Relaxed surfaces of NiPtSi2 (P21/m)

Miller indices refer to the conventional cell with roughly a = 5.3 Å, b = 3.5 Å, c = 5.9 Å, beta = 90.5°. A slab's termination, or an adsorbate's site, needn't be the most stable one. Unless it was free, the lattice is the bulk crystal's, which may come from another functional.

A (11-1) slab with Pt4Si4 beyond the crystal's formula (6 Ni, 10 Pt and 16 Si atoms), relaxed in r2SCAN:
32
Lattice="6.3434 0 0 -1.9458 6.5348 0 0 0 24.3895" pbc="T T F"
Pt 4.534 4.84 7.536
Si 2.318 4.367 7.799
Si 0.119 0.531 8.051
Si 4.157 1.242 8.329
Pt 0.637 5.966 8.271
Pt 1.778 2.159 8.396
Si -0.098 3.625 8.604
Ni 3.95 3.223 9.543
Ni 2.912 5.908 9.783
Si 0.718 5.587 10.589
Pt 0.773 0.56 10.719
Si 4.668 1.412 10.868
Si 2.243 2.491 10.874
Pt -0.17 3.336 11.044
Si 4.295 4.863 11.258
Ni 2.048 4.508 12.07
Ni 2.964 0.656 12.32
Si 0.718 0.301 13.132
Pt 5.183 1.828 13.346
Si 2.77 2.673 13.515
Si 0.345 3.752 13.522
Pt 4.239 4.604 13.67
Si 2.349 6.112 13.8
Ni 0.155 5.791 14.606
Ni 1.062 1.941 14.846
Si 5.11 1.539 15.785
Pt 3.234 3.005 15.994
Si 0.855 3.923 16.061
Pt 2.43 5.733 16.119
Si 4.894 4.633 16.339
Si 2.694 0.797 16.591
Pt 0.479 0.324 16.853

A (11-1) slab with Pt4Si4 beyond the crystal's formula (14 Ni, 18 Pt and 32 Si atoms), relaxed in r2SCAN:
64
Lattice="6.8183 0 0 -3.1977 12.1593 0 0 0 24.3895" pbc="T T F"
Pt 5.174 0.357 7.545
Si 5.365 2.623 7.837
Ni 0.193 6.412 7.779
Si 0.331 8.588 7.888
Si 2.266 5.821 8.062
Si -2.701 11.895 8.055
Si 1.82 1.772 8.333
Pt 0.552 3.832 8.287
Si 3.633 7.808 8.306
Pt 2.345 9.829 8.267
Pt 3.401 3.782 8.421
Pt -1.626 9.821 8.385
Si 5.336 5.182 8.615
Si 0.322 11.19 8.583
Ni 3.788 1.38 9.542
Ni -1.229 7.437 9.524
Ni 1.607 7.643 9.746
Ni -0.165 1.626 9.785
Si 0.136 3.823 10.601
Si 1.966 9.86 10.583
Pt 2.134 5.184 10.749
Pt -2.867 11.258 10.712
Si 1.846 1.2 10.854
Si 3.563 3.222 10.879
Si 3.632 7.287 10.866
Si -1.45 9.288 10.867
Pt 0.062 11.358 11.021
Pt 5.047 5.302 11.073
Si 5.256 0.572 11.24
Si 0.232 6.654 11.259
Ni 5.551 2.832 12.073
Ni 0.537 8.908 12.068
Ni 1.589 3.049 12.317
Ni 3.405 9.132 12.321
Si 1.884 5.31 13.149
Si 3.71 11.387 13.131
Pt 2.092 0.579 13.317
Pt 3.88 6.682 13.369
Si 3.577 2.659 13.511
Si 5.293 4.681 13.536
Si -1.426 8.753 13.522
Si 0.31 10.753 13.524
Pt 5.006 0.697 13.64
Pt -0.009 6.782 13.678
Si 0.185 2.058 13.789
Si 1.976 8.18 13.807
Ni 0.487 4.255 14.604
Ni 2.335 10.398 14.643
Ni 3.351 4.501 14.847
Ni -1.647 10.604 14.865
Si 1.804 0.7 15.774
Si 3.62 6.85 15.807
Pt 3.738 2.099 15.969
Pt -1.25 8.219 16.005
Pt -0.23 2.049 16.102
Si 5.32 4.109 16.057
Pt 1.597 8.212 16.122
Si 0.309 10.232 16.084
Si 4.874 0.06 16.328
Si -0.176 6.146 16.335
Si 3.611 9.453 16.502
Si 1.775 3.258 16.553
Ni 3.749 11.628 16.611
Pt 1.966 5.524 16.844

A (11-1) slab with Pt2Si6 beyond the crystal's formula (6 Ni, 8 Pt and 18 Si atoms), relaxed in r2SCAN:
32
Lattice="6.3434 0 0 -1.9458 6.5348 0 0 0 24.3895" pbc="T T F"
Si 4.625 4.812 7.361
Si 2.383 4.332 7.892
Si 0.045 0.482 8.201
Pt 0.625 5.908 8.23
Si 4.106 1.212 8.316
Pt 1.747 2.114 8.388
Si -0.136 3.57 8.627
Ni 3.937 3.309 9.471
Ni 2.932 5.855 9.793
Si 0.69 5.556 10.569
Pt 0.78 0.568 10.729
Si 4.652 1.405 10.822
Si 2.25 2.5 10.885
Pt -0.183 3.315 11.057
Si 4.305 4.854 11.256
Ni 2.04 4.523 12.085
Ni 2.973 0.641 12.305
Si 0.708 0.31 13.133
Pt 5.196 1.849 13.333
Si 2.763 2.664 13.505
Si 0.36 3.76 13.567
Pt 4.233 4.596 13.66
Si 2.377 6.143 13.82
Ni 0.134 5.845 14.597
Ni 1.076 1.855 14.919
Si 5.149 1.594 15.763
Pt 3.266 3.051 16.001
Si 0.907 3.952 16.074
Si -1.376 4.683 16.189
Pt 2.442 5.791 16.159
Si 2.63 0.832 16.498
Si 0.388 0.353 17.029

A (11-1) slab with Pt2Si6 beyond the crystal's formula (14 Ni, 16 Pt and 34 Si atoms), relaxed in r2SCAN:
64
Lattice="6.8183 0 0 -3.1977 12.1593 0 0 0 24.3895" pbc="T T F"
Si 5.195 0.358 7.578
Ni 0.165 6.43 7.737
Si 5.3 2.651 7.869
Si 0.37 8.597 7.87
Si 2.231 5.876 8.068
Si -2.637 11.959 8.198
Si 1.823 1.831 8.339
Pt 0.5 3.831 8.259
Si 3.648 7.841 8.282
Pt 2.383 9.898 8.273
Pt 3.356 3.816 8.415
Pt -1.589 9.861 8.379
Si 5.306 5.233 8.595
Si 0.34 11.201 8.684
Ni 3.858 1.343 9.482
Ni -1.207 7.485 9.514
Ni -0.256 1.58 9.715
Ni 1.589 7.667 9.766
Si 0.124 3.816 10.582
Si 1.951 9.886 10.59
Pt 2.122 5.17 10.721
Pt -2.856 11.264 10.741
Si 1.828 1.203 10.832
Si 3.627 7.301 10.822
Si 3.559 3.21 10.873
Si -1.442 9.298 10.889
Pt 5.035 5.302 11.04
Pt 0.058 11.38 11.088
Si 0.225 6.643 11.234
Si 5.25 0.579 11.269
Ni 5.556 2.84 12.079
Ni 0.543 8.902 12.08
Ni 1.584 3.041 12.31
Ni 3.399 9.138 12.309
Si 1.89 5.302 13.121
Si 3.717 11.398 13.156
Pt 2.105 0.579 13.349
Pt 3.884 6.66 13.301
Si 3.581 2.672 13.517
Si -1.435 8.743 13.5
Si 5.312 4.678 13.558
Pt -0.02 6.777 13.649
Si 0.315 10.739 13.567
Pt 5.017 0.711 13.668
Si 0.198 2.065 13.807
Si 1.99 8.155 13.8
Ni 2.353 10.373 14.623
Ni 0.577 4.302 14.674
Ni 3.282 4.538 14.908
Ni -1.669 10.556 14.876
Si 3.602 6.84 15.705
Si 1.834 0.648 15.795
Pt 3.784 2.065 15.975
Pt -1.287 8.179 16.011
Pt -0.179 2.05 16.131
Si 5.316 4.05 16.051
Pt 1.558 8.142 16.116
Si 0.294 10.199 16.108
Si -0.239 6.082 16.192
Si 4.908 0.006 16.322
Si 1.84 3.23 16.521
Si 3.572 9.443 16.519
Ni -3.041 11.61 16.652
Si 1.945 5.523 16.811

A (11-1) slab with Pt2Si4 beyond the crystal's formula (14 Ni, 16 Pt and 32 Si atoms), relaxed in r2SCAN:
62
Lattice="6.3434 0 0 2.4517 13.0696 0 0 0 24.3895" pbc="T T F"
Ni 2.596 11.43 7.78
Si 6.801 10.938 7.915
Si 2.37 4.422 8.017
Si 0.123 0.517 8.074
Si 4.588 6.92 8.228
Si 4.144 1.268 8.293
Pt 6.873 5.971 8.251
Si 2.227 7.717 8.268
Pt 4.997 12.504 8.276
Pt 1.748 2.193 8.416
Pt 6.169 8.715 8.426
Si 6.146 3.673 8.609
Si 4.283 10.172 8.587
Ni 3.967 3.289 9.476
Ni 2.061 9.737 9.478
Ni 7.338 12.463 9.73
Ni 2.936 5.879 9.751
Si 7.027 5.591 10.58
Si 5.098 12.131 10.59
Pt 0.75 0.59 10.757
Si 4.642 1.427 10.846
Pt 5.158 7.136 10.784
Si 2.712 7.945 10.839
Si 2.24 2.507 10.858
Si 6.667 9.045 10.857
Pt 6.149 3.347 11.08
Pt 4.229 9.886 11.054
Si 4.29 4.873 11.217
Si 2.346 11.396 11.22
Ni 2.034 4.521 12.072
Ni 6.451 11.049 12.069
Ni 2.96 0.65 12.321
Ni 7.376 7.178 12.317
Si 0.721 0.303 13.17
Si 5.12 6.826 13.173
Pt 5.181 1.813 13.335
Pt 3.261 8.352 13.309
Si 2.743 2.654 13.532
Si 7.17 9.192 13.531
Si 4.768 10.272 13.544
Si 6.699 3.754 13.551
Pt 4.252 4.563 13.606
Pt 2.317 11.109 13.632
Si 2.383 6.108 13.809
Si 6.764 12.638 13.799
Ni 6.474 5.82 14.639
Ni 4.524 12.306 14.659
Ni 1.006 1.962 14.912
Ni 5.443 8.41 14.913
Si 5.128 1.528 15.802
Si 3.264 8.026 15.781
Pt 3.241 2.984 15.964
Pt 7.662 9.506 15.973
Si 0.84 3.982 16.122
Pt 2.537 5.728 16.138
Si 5.267 10.431 16.096
Pt 6.865 12.265 16.114
Si 4.822 4.779 16.162
Si 2.944 11.182 16.315
Si 7.04 7.277 16.372
Si 2.61 0.761 16.475
Ni 0.471 0.269 16.61

A (11-1) slab with Pt2Si4 beyond the crystal's formula (8 Ni, 10 Pt and 20 Si atoms), relaxed in r2SCAN:
38
Lattice="6.3434 0 0 -1.9458 6.5348 0 0 0 25.3416" pbc="T T F"
Si 4.325 3.133 7.162
Pt 2.486 4.679 7.445
Si 0.201 5.625 7.37
Si 4.172 6.463 7.454
Pt 3.701 0.898 7.584
Si 1.763 2.366 7.77
Ni -0.41 1.972 8.604
Ni 4.864 4.631 8.912
Si 2.611 4.295 9.762
Pt 0.752 5.847 9.931
Si 0.222 0.142 10.027
Si 4.17 1.251 10.002
Pt 1.724 2.05 10.256
Si -0.137 3.578 10.368
Ni 3.959 3.257 11.27
Ni 2.944 5.893 11.511
Si 0.683 5.569 12.323
Pt 0.744 0.559 12.549
Si 4.654 1.411 12.627
Si 2.277 2.462 12.715
Pt -0.156 3.314 12.792
Si 4.303 4.839 13.019
Ni 2.041 4.515 13.83
Ni 2.972 0.617 14.071
Si 0.725 0.295 14.973
Pt 5.207 1.823 15.086
Si 2.761 2.622 15.339
Si 0.366 3.731 15.315
Pt 4.233 4.561 15.41
Si 2.375 6.113 15.579
Ni 0.122 5.777 16.429
Ni 0.998 1.901 16.738
Si 5.168 1.507 17.572
Pt 3.23 2.976 17.757
Si 0.813 3.946 17.887
Pt 2.5 5.729 17.897
Si 4.785 4.783 17.971
Si 2.606 0.74 18.18

A (11-1) slab with Si4 beyond the crystal's formula (18 Ni, 18 Pt and 40 Si atoms), relaxed in r2SCAN:
76
Lattice="6.3434 0 0 2.4517 13.0696 0 0 0 25.3416" pbc="T T F"
Si 4.265 3.131 7.176
Si 2.286 9.517 7.277
Si 6.578 5.773 7.41
Pt 6.867 11.166 7.448
Si 4.595 12.134 7.393
Pt 2.468 4.745 7.454
Si 4.147 6.486 7.481
Si 8.536 12.968 7.46
Pt 3.68 0.883 7.582
Si 1.746 2.392 7.755
Ni 1.787 7.398 7.758
Si 6.209 8.779 7.776
Ni 5.922 1.978 8.582
Ni 3.946 8.484 8.607
Ni 4.867 4.64 8.886
Ni 2.916 11.141 8.9
Si 2.627 4.299 9.763
Si 6.999 10.818 9.77
Pt 7.115 5.854 9.907
Pt 5.142 12.376 9.936
Si 0.22 0.138 10.006
Si 4.166 1.247 9.997
Si 4.623 6.654 10.049
Si 2.232 7.789 10.033
Pt 1.723 2.051 10.242
Pt 6.119 8.566 10.247
Si 6.207 3.585 10.351
Si 4.262 10.102 10.376
Ni 3.96 3.249 11.27
Ni 2.01 9.797 11.282
Ni 2.943 5.892 11.525
Ni 7.344 12.428 11.501
Si 7.023 5.572 12.312
Si 5.082 12.099 12.326
Pt 0.745 0.556 12.537
Si 4.659 1.406 12.623
Pt 5.142 7.095 12.566
Si 2.707 7.949 12.629
Si 2.278 2.459 12.712
Si 6.67 9.002 12.718
Pt 6.187 3.313 12.775
Pt 4.241 9.852 12.805
Si 4.306 4.836 13.029
Si 2.355 11.378 13.015
Ni 2.042 4.516 13.816
Ni 6.436 11.05 13.841
Ni 2.976 0.611 14.06
Ni 7.369 7.159 14.072
Si 0.723 0.306 14.966
Si 5.122 6.823 14.991
Pt 5.21 1.842 15.095
Pt 3.262 8.357 15.099
Si 2.754 2.619 15.308
Si 6.706 3.754 15.293
Si 7.163 9.161 15.345
Si 4.766 10.27 15.335
Pt 4.214 4.554 15.435
Pt 2.295 11.102 15.406
Si 2.358 6.109 15.579
Si 6.782 12.659 15.572
Ni 4.521 12.337 16.442
Ni 6.461 5.768 16.456
Ni 1.039 1.924 16.734
Ni 5.407 8.43 16.759
Si 5.12 1.629 17.565
Ni 3.199 3.01 17.584
Si 3.24 8.016 17.587
Pt 7.649 9.525 17.759
Si 0.839 3.922 17.861
Si 4.751 4.635 17.932
Pt 2.518 5.663 17.888
Si 5.245 10.51 17.882
Si 2.842 11.344 17.949
Pt 6.913 12.311 17.894
Si 2.7 0.891 18.064
Si 7.063 7.277 18.165

A (11-1) slab with Ni2Si2 beyond the crystal's formula (18 Ni, 16 Pt and 34 Si atoms), relaxed in r2SCAN:
68
Lattice="6.8183 0 0 -3.1977 12.1593 0 0 0 27.9535" pbc="T T F"
Si 3.524 1.881 8.418
Ni 2.32 0.112 9.075
Ni 4.936 0.327 9.331
Ni 0.156 6.421 9.497
Si 0.332 8.59 9.631
Si 5.378 2.491 9.814
Si 2.233 5.882 9.796
Si -2.978 11.872 9.809
Pt 3.336 3.805 10.139
Pt 0.479 3.872 10.061
Si 3.632 7.845 10.065
Pt -1.637 9.837 10.135
Pt 2.353 9.879 10.057
Si 1.741 1.852 10.229
Si 5.274 5.227 10.331
Si 0.363 11.12 10.46
Ni -1.224 7.471 11.283
Ni 3.818 1.42 11.358
Ni 1.594 7.675 11.516
Ni -0.2 1.622 11.59
Si 0.118 3.85 12.386
Si 1.962 9.858 12.388
Pt 2.131 5.183 12.465
Pt -2.881 11.259 12.509
Si 3.629 7.309 12.61
Si -1.454 9.302 12.639
Si 1.838 1.178 12.668
Si 3.549 3.227 12.7
Pt 5.029 5.31 12.803
Pt 0.049 11.364 12.84
Si 0.222 6.665 13.015
Si 5.243 0.561 13.063
Ni 5.572 2.836 13.871
Ni 0.528 8.907 13.853
Ni 1.567 3.045 14.082
Ni 3.414 9.133 14.1
Si 1.896 5.32 14.89
Si 3.72 11.375 14.938
Pt 3.893 6.676 15.114
Pt 2.111 0.572 15.151
Si 3.59 2.654 15.254
Si 5.302 4.703 15.285
Si -1.422 8.739 15.314
Si 0.313 10.731 15.343
Pt 0.005 6.782 15.444
Pt 5.008 0.698 15.489
Si 0.203 2.031 15.568
Si 1.98 8.183 15.566
Ni 0.521 4.259 16.363
Ni 2.348 10.365 16.437
Ni 3.322 4.461 16.595
Ni -1.653 10.57 16.67
Si 3.579 6.92 17.494
Si 1.866 0.654 17.623
Si 5.399 4.029 17.724
Pt 3.804 2.076 17.815
Pt -1.239 8.204 17.818
Pt -0.158 2.01 17.892
Pt 1.589 8.161 17.896
Si 0.31 10.196 17.889
Si 1.761 3.39 18.139
Si 0.102 6.168 18.145
Si 4.907 -0.001 18.157
Si 3.61 9.45 18.322
Ni -3.032 11.62 18.456
Ni 2.204 5.554 18.623
Ni 4.82 5.769 18.879
Si 3.616 4 19.536

A (11-1) slab with H added as an adsorbate (1 H, 8 Ni, 8 Pt and 16 Si atoms), relaxed in r2SCAN with the first 16 atoms held:
33
Lattice="6.3434 0 0 -1.9458 6.5348 0 0 0 24.3895" pbc="T T F"
Ni 4.522 4.906 6.542
Si 2.382 4.421 6.663
Si 0.11 0.529 6.823
Pt 0.579 5.981 7.032
Si 4.134 1.249 7.056
Pt 1.756 2.196 7.16
Si -0.134 3.658 7.349
Ni 3.956 3.243 8.271
Ni 2.93 5.902 8.5
Si 0.706 5.594 9.343
Pt 0.76 0.582 9.497
Si 4.66 1.416 9.604
Si 2.249 2.497 9.621
Pt -0.174 3.343 9.806
Si 4.299 4.871 9.988
Ni 2.049 4.511 10.816
Ni 2.973 0.651 11.066
Si 0.713 0.307 11.906
Pt 5.177 1.834 12.12
Si 2.76 2.669 12.251
Si 0.355 3.751 12.299
Pt 4.247 4.589 12.391
Si 2.366 6.112 12.544
Ni 0.139 5.799 13.398
Ni 1.064 1.922 13.633
Si 5.173 1.533 14.58
Pt 3.272 2.999 14.718
Si 0.889 3.936 14.837
Pt 2.484 5.742 14.865
Si 4.896 4.69 15.031
Si 2.617 0.779 15.154
Ni 0.48 0.292 15.463
H 1.759 0.441 16.497

A (11-1) slab with H added as an adsorbate (1 H, 8 Ni, 8 Pt and 16 Si atoms), relaxed in r2SCAN with the first 16 atoms held:
33
Lattice="6.3434 0 0 -1.9458 6.5348 0 0 0 24.3895" pbc="T T F"
Ni 4.522 4.906 6.542
Si 2.382 4.421 6.663
Si 0.11 0.529 6.823
Pt 0.579 5.981 7.032
Si 4.134 1.249 7.056
Pt 1.756 2.196 7.16
Si -0.134 3.658 7.349
Ni 3.956 3.243 8.271
Ni 2.93 5.902 8.5
Si 0.706 5.594 9.343
Pt 0.76 0.582 9.497
Si 4.66 1.416 9.604
Si 2.249 2.497 9.621
Pt -0.174 3.343 9.806
Si 4.299 4.871 9.988
Ni 2.049 4.511 10.816
Ni 2.969 0.651 11.068
Si 0.712 0.319 11.904
Pt 5.187 1.855 12.093
Si 2.769 2.668 12.277
Si 0.362 3.754 12.303
Pt 4.25 4.599 12.375
Si 2.377 6.13 12.537
Ni 0.139 5.806 13.363
Ni 1.059 1.916 13.664
Si 5.151 1.507 14.532
Pt 3.287 3.013 14.746
Si 0.894 3.941 14.829
Pt 2.476 5.747 14.844
Si 4.949 4.661 15.109
Si 2.61 0.784 15.17
Ni 0.494 0.27 15.452
H -1.143 5.7 16.487

A (11-1) slab with O added as an adsorbate (8 Ni, 1 O, 8 Pt and 16 Si atoms), relaxed in r2SCAN with the first 16 atoms held:
33
Lattice="6.3434 0 0 -1.9458 6.5348 0 0 0 24.3895" pbc="T T F"
Ni 4.522 4.906 6.542
Si 2.382 4.421 6.663
Si 0.11 0.529 6.823
Pt 0.579 5.981 7.032
Si 4.134 1.249 7.056
Pt 1.756 2.196 7.16
Si -0.134 3.658 7.349
Ni 3.956 3.243 8.271
Ni 2.93 5.902 8.5
Si 0.706 5.594 9.343
Pt 0.76 0.582 9.497
Si 4.66 1.416 9.604
Si 2.249 2.497 9.621
Pt -0.174 3.343 9.806
Si 4.299 4.871 9.988
Ni 2.049 4.511 10.816
Ni 2.979 0.633 11.075
Si 0.748 0.271 11.917
Pt 5.208 1.81 12.061
Si 2.779 2.666 12.23
Si 0.356 3.749 12.296
Pt 4.284 4.569 12.37
Si 2.387 6.094 12.544
Ni 0.166 5.743 13.448
Ni 1.077 1.937 13.586
Si 5.135 1.507 14.513
Pt 3.264 2.986 14.723
Si 1.001 3.879 14.843
Pt 2.497 5.738 14.871
Ni 0.494 0.244 15.232
Si 2.628 0.764 15.192
Si 4.796 4.633 15.369
O -0.173 3.912 16.009

A (11-1) slab (6 Ni, 6 Pt and 12 Si atoms), relaxed in RPBE:
24
Lattice="6.4315 0 0 -1.9631 6.6215 0 0 0 21.8656" pbc="T T F"
Ni 4.642 4.943 7.741
Si 2.464 4.456 7.907
Si 0.153 0.507 8.089
Si 4.22 1.229 8.336
Pt 0.633 6.025 8.282
Pt 1.816 2.202 8.403
Si -0.106 3.669 8.643
Ni 4.042 3.262 9.513
Ni 2.993 5.969 9.754
Si 0.72 5.634 10.634
Pt 0.784 0.56 10.747
Si 2.294 2.509 10.901
Si 4.766 1.407 10.965
Pt -0.155 3.356 11.118
Si 4.377 4.903 11.231
Ni 2.104 4.568 12.112
Ni 3.018 0.654 12.353
Si 0.735 0.246 13.223
Pt 5.245 1.714 13.463
Si 2.84 2.687 13.53
Pt 4.464 4.512 13.584
Si 0.476 3.409 13.776
Si 2.633 6.081 13.959
Ni 0.455 5.595 14.125

A (11-1) slab with H added as an adsorbate (1 H, 6 Ni, 6 Pt and 12 Si atoms), relaxed in RPBE with the first 15 atoms held:
25
Lattice="6.4315 0 0 -1.9631 6.6215 0 0 0 21.8656" pbc="T T F"
Ni 4.642 4.943 6.491
Si 2.464 4.456 6.657
Si 0.153 0.507 6.839
Pt 0.633 6.025 7.032
Si 4.22 1.229 7.086
Pt 1.816 2.202 7.153
Si -0.106 3.669 7.393
Ni 4.042 3.262 8.263
Ni 2.993 5.969 8.504
Si 0.72 5.634 9.384
Pt 0.784 0.56 9.497
Si 4.766 1.407 9.715
Si 2.294 2.509 9.651
Pt -0.155 3.356 9.868
Si 4.377 4.903 9.981
Ni 2.111 4.568 10.86
Ni 3.026 0.648 11.123
Si 0.776 0.255 11.984
Pt 5.275 1.72 12.206
Si 2.858 2.698 12.283
Pt 4.482 4.516 12.336
Si 0.484 3.444 12.507
Si 2.639 6.091 12.632
Ni 0.455 5.613 13.008
H 1.798 5.681 13.991

A (11-1) slab with H added as an adsorbate (1 H, 6 Ni, 6 Pt and 12 Si atoms), relaxed in RPBE with the first 15 atoms held:
25
Lattice="6.4315 0 0 -1.9631 6.6215 0 0 0 21.8656" pbc="T T F"
Ni 4.642 4.943 6.491
Si 2.464 4.456 6.657
Si 0.153 0.507 6.839
Pt 0.633 6.025 7.032
Si 4.22 1.229 7.086
Pt 1.816 2.202 7.153
Si -0.106 3.669 7.393
Ni 4.042 3.262 8.263
Ni 2.993 5.969 8.504
Si 0.72 5.634 9.384
Pt 0.784 0.56 9.497
Si 4.766 1.407 9.715
Si 2.294 2.509 9.651
Pt -0.155 3.356 9.868
Si 4.377 4.903 9.981
Ni 2.108 4.564 10.836
Ni 3.027 0.629 11.137
Si 0.75 0.21 11.962
Pt 5.284 1.722 12.224
Si 2.859 2.683 12.261
Pt 4.457 4.51 12.323
Si 0.535 3.391 12.551
Si 2.625 6.095 12.651
Ni 0.471 5.567 12.958
H 0.759 4.381 13.966

A (11-1) slab with C added as an adsorbate (1 C, 8 Ni, 8 Pt and 16 Si atoms), relaxed in r2SCAN with the first 16 atoms held:
33
Lattice="6.3434 0 0 -1.9458 6.5348 0 0 0 24.3895" pbc="T T F"
Ni 4.522 4.906 6.542
Si 2.382 4.421 6.663
Si 0.11 0.529 6.823
Pt 0.579 5.981 7.032
Si 4.134 1.249 7.056
Pt 1.756 2.196 7.16
Si -0.134 3.658 7.349
Ni 3.956 3.243 8.271
Ni 2.93 5.902 8.5
Si 0.706 5.594 9.343
Pt 0.76 0.582 9.497
Si 4.66 1.416 9.604
Si 2.249 2.497 9.621
Pt -0.174 3.343 9.806
Si 4.299 4.871 9.988
Ni 2.049 4.511 10.816
Ni 2.975 0.628 11.074
Si 0.721 0.271 11.916
Pt 5.165 1.805 12.126
Si 2.772 2.675 12.178
Si 0.356 3.745 12.309
Pt 4.264 4.594 12.37
Si 2.344 6.084 12.599
Ni 1.117 1.871 13.513
Ni 0.069 5.691 13.618
Si 5.068 1.583 14.594
Pt 3.252 3.1 14.585
Si 0.946 3.837 14.941
Si 4.711 4.866 14.963
Pt 2.411 5.825 14.969
Si 2.578 0.925 15.273
C 0.194 2.257 15.455
Ni 0.514 0.406 15.624

A (11-1) slab with C added as an adsorbate (1 C, 8 Ni, 8 Pt and 16 Si atoms), relaxed in r2SCAN with the first 16 atoms held:
33
Lattice="6.3434 0 0 -1.9458 6.5348 0 0 0 24.3895" pbc="T T F"
Ni 4.522 4.906 6.542
Si 2.382 4.421 6.663
Si 0.11 0.529 6.823
Pt 0.579 5.981 7.032
Si 4.134 1.249 7.056
Pt 1.756 2.196 7.16
Si -0.134 3.658 7.349
Ni 3.956 3.243 8.271
Ni 2.93 5.902 8.5
Si 0.706 5.594 9.343
Pt 0.76 0.582 9.497
Si 4.66 1.416 9.604
Si 2.249 2.497 9.621
Pt -0.174 3.343 9.806
Si 4.299 4.871 9.988
Ni 2.049 4.511 10.816
Ni 2.989 0.625 11.063
Si 0.674 0.278 11.885
Pt 5.111 1.836 12.161
Si 2.769 2.677 12.16
Si 0.337 3.723 12.261
Pt 4.246 4.608 12.409
Si 2.401 6.122 12.619
Ni 0.224 5.742 13.289
Ni 1.048 1.894 13.421
Pt 3.076 2.948 14.588
Ni 0.307 0.013 14.661
Si 0.901 3.884 14.856
Si 5.318 1.81 14.978
Pt 2.29 5.806 15.005
Si 2.393 0.755 15.077
Si 4.554 4.535 15.489
C -0.469 3.343 15.883

A (11-1) slab with C added as an adsorbate (1 C, 8 Ni, 8 Pt and 16 Si atoms), relaxed in r2SCAN with the first 16 atoms held:
33
Lattice="6.3434 0 0 -1.9458 6.5348 0 0 0 24.3895" pbc="T T F"
Ni 4.522 4.906 6.542
Si 2.382 4.421 6.663
Si 0.11 0.529 6.823
Pt 0.579 5.981 7.032
Si 4.134 1.249 7.056
Pt 1.756 2.196 7.16
Si -0.134 3.658 7.349
Ni 3.956 3.243 8.271
Ni 2.93 5.902 8.5
Si 0.706 5.594 9.343
Pt 0.76 0.582 9.497
Si 4.66 1.416 9.604
Si 2.249 2.497 9.621
Pt -0.174 3.343 9.806
Si 4.299 4.871 9.988
Ni 2.049 4.511 10.816
Ni 2.978 0.662 11.072
Si 0.735 0.331 11.921
Pt 5.205 1.852 12.115
Si 2.78 2.675 12.292
Si 0.36 3.768 12.297
Pt 4.304 4.571 12.333
Si 2.453 6.121 12.471
Ni 0.265 5.849 13.3
Ni 1.055 2.006 13.719
Si 5.259 1.529 14.577
Pt 3.283 2.888 14.84
Si 0.972 4.07 14.779
Pt 2.684 5.731 14.785
Si 2.728 0.598 15.156
Ni 0.628 0.163 15.322
C -0.199 5.144 15.691
Si 4.453 4.553 15.906

A (11-1) slab (8 Ni, 8 Pt and 16 Si atoms), relaxed in r2SCAN with the first 16 atoms held:
32
Lattice="6.3434 0 0 -1.9458 6.5348 0 0 0 24.3895" pbc="T T F"
Ni 4.522 4.906 6.542
Si 2.382 4.421 6.663
Si 0.11 0.529 6.823
Pt 0.579 5.981 7.032
Si 4.134 1.249 7.056
Pt 1.756 2.196 7.16
Si -0.134 3.658 7.349
Ni 3.956 3.243 8.271
Ni 2.93 5.902 8.5
Si 0.706 5.594 9.343
Pt 0.76 0.582 9.497
Si 4.66 1.416 9.604
Si 2.249 2.497 9.621
Pt -0.174 3.343 9.806
Si 4.299 4.871 9.988
Ni 2.049 4.511 10.816
Ni 2.967 0.652 11.075
Si 0.718 0.292 11.901
Pt 5.193 1.821 12.083
Si 2.768 2.667 12.268
Si 0.357 3.748 12.287
Pt 4.256 4.58 12.394
Si 2.366 6.104 12.545
Ni 0.14 5.795 13.388
Ni 1.06 1.919 13.619
Si 5.154 1.506 14.537
Pt 3.26 2.966 14.729
Si 0.884 3.914 14.833
Pt 2.493 5.717 14.855
Si 4.907 4.629 15.067
Si 2.634 0.741 15.227
Ni 0.496 0.253 15.348

A (11-1) slab with CO added as an adsorbate (1 C, 6 Ni, 1 O, 6 Pt and 12 Si atoms), relaxed in RPBE with the first 15 atoms held:
26
Lattice="6.4315 0 0 -1.9631 6.6215 0 0 0 21.8656" pbc="T T F"
Ni 4.642 4.943 6.491
Si 2.464 4.456 6.657
Si 0.153 0.507 6.839
Pt 0.633 6.025 7.032
Si 4.22 1.229 7.086
Pt 1.816 2.202 7.153
Si -0.106 3.669 7.393
Ni 4.042 3.262 8.263
Ni 2.993 5.969 8.504
Si 0.72 5.634 9.384
Pt 0.784 0.56 9.497
Si 4.766 1.407 9.715
Si 2.294 2.509 9.651
Pt -0.155 3.356 9.868
Si 4.377 4.903 9.981
Ni 2.062 4.596 10.93
Ni 3.045 0.629 11.116
Si 0.815 0.236 11.995
Pt 5.311 1.722 12.199
Si 2.89 2.669 12.313
Pt 4.496 4.497 12.325
Si 0.52 3.443 12.439
Si 2.709 6.111 12.656
Ni 0.546 5.642 13.068
C 0.6 5.657 14.847
O 0.636 5.646 16.003

A (11-1) slab with CO added as an adsorbate (1 C, 8 Ni, 1 O, 8 Pt and 16 Si atoms), relaxed in r2SCAN with the first 16 atoms held:
34
Lattice="6.3434 0 0 -1.9458 6.5348 0 0 0 24.3895" pbc="T T F"
Ni 4.522 4.906 6.542
Si 2.382 4.421 6.663
Si 0.11 0.529 6.823
Pt 0.579 5.981 7.032
Si 4.134 1.249 7.056
Pt 1.756 2.196 7.16
Si -0.134 3.658 7.349
Ni 3.956 3.243 8.271
Ni 2.93 5.902 8.5
Si 0.706 5.594 9.343
Pt 0.76 0.582 9.497
Si 4.66 1.416 9.604
Si 2.249 2.497 9.621
Pt -0.174 3.343 9.806
Si 4.299 4.871 9.988
Ni 2.049 4.511 10.816
Ni 2.974 0.648 11.084
Si 0.714 0.292 11.894
Pt 5.209 1.826 12.105
Si 2.772 2.668 12.245
Si 0.372 3.757 12.319
Pt 4.273 4.565 12.375
Si 2.383 6.106 12.536
Ni 0.111 5.833 13.438
Ni 1.104 1.891 13.633
Si 5.242 1.487 14.573
Pt 3.342 2.972 14.708
Pt 2.542 5.695 14.839
Si 0.952 3.896 14.859
Si -1.364 4.653 14.98
Si 2.713 0.766 15.144
Ni 0.59 0.289 15.53
C 0.653 0.347 17.277
O 0.677 0.357 18.419
